Relaxed surfaces of MnAsNi (F-43m)

Miller indices refer to the conventional cell with roughly a = 5.6 Å. A slab's termination, or an adsorbate's site, needn't be the most stable one. Unless it was free, the lattice is the bulk crystal's, which may come from another functional.

A (111) slab (4 As, 4 Mn and 4 Ni atoms, net moment 16.2 μB), relaxed in r2SCAN with the first 6 atoms held:
12
Lattice="3.965 0 0 -1.9825 3.4338 0 0 0 25.611" pbc="T T F"
As 1.983 1.145 10.377
Ni 0 0 11.187
Mn 0 2.289 11.996
As 0 0 13.615
Ni 0 2.289 14.424
Mn 1.983 1.145 15.234
As 0 2.289 7.334
Ni 1.983 1.145 7.957
Mn 0 0 8.738
As 0 2.289 16.916
Ni 1.983 1.145 17.627
Mn 0 0 18.451

A (110) slab (6 As, 6 Mn and 6 Ni atoms, net moment 24.3 μB), relaxed in r2SCAN:
18
Lattice="3.965 0 0 0 5.6074 0 0 0 24.1926" pbc="T T F"
As 0 2.781 7.15
Mn 0 5.554 7.117
Ni 1.983 1.443 7.246
Mn 1.983 2.83 9.139
Ni 0 4.22 9.147
As 1.983 5.597 9.098
Mn 0 0.007 11.105
Ni 1.983 1.399 11.103
As 0 2.803 11.11
As 1.983 0 13.083
Mn 1.983 2.811 13.088
Ni 0 4.202 13.089
Ni 1.983 1.416 15.046
Mn 0 0.027 15.053
As 0 2.793 15.095
Ni 0 4.247 16.946
As 1.983 5.585 17.043
Mn 1.983 2.751 17.076

A (331) slab (8 As, 8 Mn and 8 Ni atoms, net moment 33.6 μB), relaxed in r2SCAN with the first 10 atoms held:
24
Lattice="3.965 0 0 1.9825 8.6416 0 0 0 23.9282" pbc="T T F"
Ni 1.983 7.732 10.034
Mn 3.965 6.367 10.356
As 3.965 3.639 10.999
Ni 1.983 2.274 11.321
Mn 3.965 0.91 11.642
As 1.983 6.822 12.286
Ni 3.965 5.458 12.607
Mn 1.983 4.093 12.929
As 1.983 1.364 13.572
Ni 0 0 13.894
As 3.965 2.583 7.295
Ni 1.983 1.447 7.612
Mn 1.983 8.549 7.769
As 1.983 5.957 8.427
Ni 3.965 4.592 8.655
Mn 1.982 3.31 9.096
As 1.983 0.433 9.728
Mn 3.965 7.302 14.174
As 3.965 4.485 14.992
Ni 1.982 3.186 15.128
Mn 3.965 1.728 15.602
As 1.982 7.823 16.202
Ni 3.965 6.499 16.35
Mn 1.982 5.198 16.581

A (100) slab (8 As, 8 Mn and 8 Ni atoms, net moment 32.6 μB), relaxed in r2SCAN:
24
Lattice="5.6074 0 0 0 5.6074 0 0 0 25.4948" pbc="T T F"
Ni 1.402 4.206 7.526
Mn 5.39 0.217 8.514
Mn 3.021 2.587 8.514
As 0.009 2.812 8.571
As 2.795 5.599 8.571
Ni 1.402 1.402 9.954
Ni 4.206 4.206 9.954
Mn 0.002 2.806 11.323
Mn 2.801 5.605 11.323
As 5.605 0.003 11.365
As 2.807 2.801 11.365
Ni 4.206 1.402 12.748
Ni 1.402 4.206 12.747
As 0.003 2.807 14.13
As 2.801 5.605 14.13
Mn 5.605 0.002 14.171
Mn 2.806 2.801 14.171
Ni 1.402 1.402 15.541
Ni 4.206 4.206 15.541
As 5.599 0.009 16.924
As 2.812 2.795 16.924
Mn 0.217 3.021 16.981
Mn 2.587 5.39 16.981
Ni 4.206 1.402 17.969
